Relaxed structures: Pm-3m K3OI(100) on Fm-3m SrO(100)

1 cell of K3OI(100) on 2 of SrO(100), with [001] along [001]; the film is strained by −2.1% and −2.1% in the plane and +1.0% along its normal. The learned potential PET-MAD placed the film on the substrate, for up to three pairs of terminations. DFT then relaxed up to 6 Å on each side of the interface, with the rest of the substrate held and the rest of the film rigid, and the same atoms of each slab alone.

The interface (4 I, 12 K, 18 O and 14 Sr atoms), relaxed in r2SCAN+rVV10:
48
Lattice="3.6408 3.6408 0 -3.6408 3.6408 0 0 0 50.4" pbc="T T F"
Sr 0 0 6.921
Sr 0 3.641 6.921
O -1.822 5.457 6.992
O 1.819 5.457 6.992
O -0.001 0.001 9.473
Sr -1.82 1.822 9.471
Sr 1.821 1.822 9.471
O -0.001 3.642 9.473
Sr 0 0 12.053
O -1.82 1.82 12.053
O 1.82 1.82 12.053
Sr 0 3.641 12.053
O 0 0 14.627
Sr -1.82 1.82 14.627
Sr 1.82 1.82 14.627
O 0 3.641 14.627
Sr 0 0 17.202
O -1.82 1.82 17.202
O 1.82 1.82 17.202
Sr 0 3.641 17.202
Sr -1.819 1.819 19.773
O -3.64 3.639 19.752
O 0.001 3.639 19.795
Sr -1.819 5.46 19.774
Sr 0.001 3.638 22.19
O -1.819 5.459 22.321
O 1.821 5.458 22.32
Sr -3.639 3.639 22.517
O -3.638 3.638 25.023
K -1.814 5.455 25.035
K 1.82 5.454 25.027
I 0.003 3.63 27.661
K 0.003 7.27 27.651
O -3.636 3.637 30.299
K 1.814 5.449 30.297
K -1.813 5.452 30.298
I 0.008 3.636 32.956
K 0.003 7.274 32.954
O -3.636 3.637 35.611
K 1.814 5.449 35.61
K -1.813 5.452 35.611
I 0.008 3.636 38.268
K 0.003 7.274 38.267
K -1.811 1.811 40.888
O -3.631 3.633 40.935
K -1.81 5.453 40.885
I 0.011 3.631 43.439
K 0.009 7.266 43.486

The strained slab of Pm-3m K3OI(100) alone (4 I, 12 K and 4 O atoms), relaxed in r2SCAN+rVV10:
20
Lattice="3.6408 3.6408 0 -3.6408 3.6408 0 0 0 32" pbc="T T F"
K -1.81 5.447 6.717
K 1.818 5.444 6.725
O 0.003 7.269 6.878
I 0.006 3.63 9.394
K 0.002 7.271 9.467
O -3.636 3.637 12.096
K 1.814 5.449 12.094
K -1.814 5.453 12.095
I 0.008 3.636 14.753
K 0.003 7.274 14.751
O -3.636 3.637 17.408
K 1.814 5.449 17.407
K -1.814 5.453 17.407
I 0.008 3.636 20.065
K 0.003 7.274 20.063
K -1.811 1.811 22.684
O -3.631 3.634 22.732
K -1.81 5.453 22.682
I 0.01 3.631 25.235
K 0.009 7.267 25.283

The interface (4 I, 12 K, 18 O and 14 Sr atoms), relaxed in r2SCAN+rVV10:
48
Lattice="3.6408 3.6408 0 -3.6408 3.6408 0 0 0 50.4" pbc="T T F"
Sr 0 0 6.604
Sr 0 3.641 6.604
O -1.822 5.457 6.675
O 1.819 5.457 6.675
O -0.001 0.001 9.156
Sr -1.82 1.822 9.154
Sr 1.821 1.822 9.154
O -0.001 3.642 9.156
Sr 0 0 11.736
O -1.82 1.82 11.736
O 1.82 1.82 11.736
Sr 0 3.641 11.736
O 0 0 14.31
Sr -1.82 1.82 14.31
Sr 1.82 1.82 14.31
O 0 3.641 14.31
Sr 0 0 16.885
O -1.82 1.82 16.885
O 1.82 1.82 16.885
Sr 0 3.641 16.885
Sr -1.818 5.459 19.439
Sr -1.805 1.816 19.473
O 0.006 3.648 19.48
O 0.01 7.268 19.481
O 1.793 1.824 21.849
Sr 0.013 3.652 22.011
Sr 0.019 7.257 21.999
O -1.774 1.808 22.062
K -1.183 1.67 25.214
I -1.093 5.285 25.293
O -1.108 1.646 27.781
K -2.926 3.47 27.833
K 0.724 3.455 27.833
K -1.107 1.645 30.457
I -1.102 5.288 30.459
O -1.105 1.648 33.114
K -2.936 3.46 33.113
K 0.718 3.464 33.113
K -1.107 1.645 35.769
I -1.102 5.288 35.771
O -1.105 1.648 38.427
K -2.936 3.46 38.425
K 0.718 3.464 38.426
K -1.111 1.639 41.054
I -1.101 5.281 41.127
O -1.107 1.638 43.644
K -2.931 3.454 43.794
K 0.724 3.456 43.806

The strained slab of Pm-3m K3OI(100) alone (4 I, 12 K and 4 O atoms), relaxed in r2SCAN+rVV10:
20
Lattice="3.6408 3.6408 0 -3.6408 3.6408 0 0 0 32" pbc="T T F"
K -1.092 1.642 6.733
I -1.093 5.283 6.723
O -1.093 1.644 9.271
K -2.917 3.461 9.304
K 0.729 3.463 9.304
K -1.098 1.644 11.935
I -1.092 5.288 11.937
O -1.095 1.648 14.593
K -2.927 3.46 14.591
K 0.727 3.463 14.592
K -1.098 1.644 17.248
I -1.092 5.288 17.25
O -1.095 1.648 19.905
K -2.927 3.46 19.904
K 0.727 3.463 19.904
K -1.101 1.639 22.533
I -1.092 5.281 22.606
O -1.098 1.638 25.123
K -2.922 3.454 25.273
K 0.733 3.456 25.284
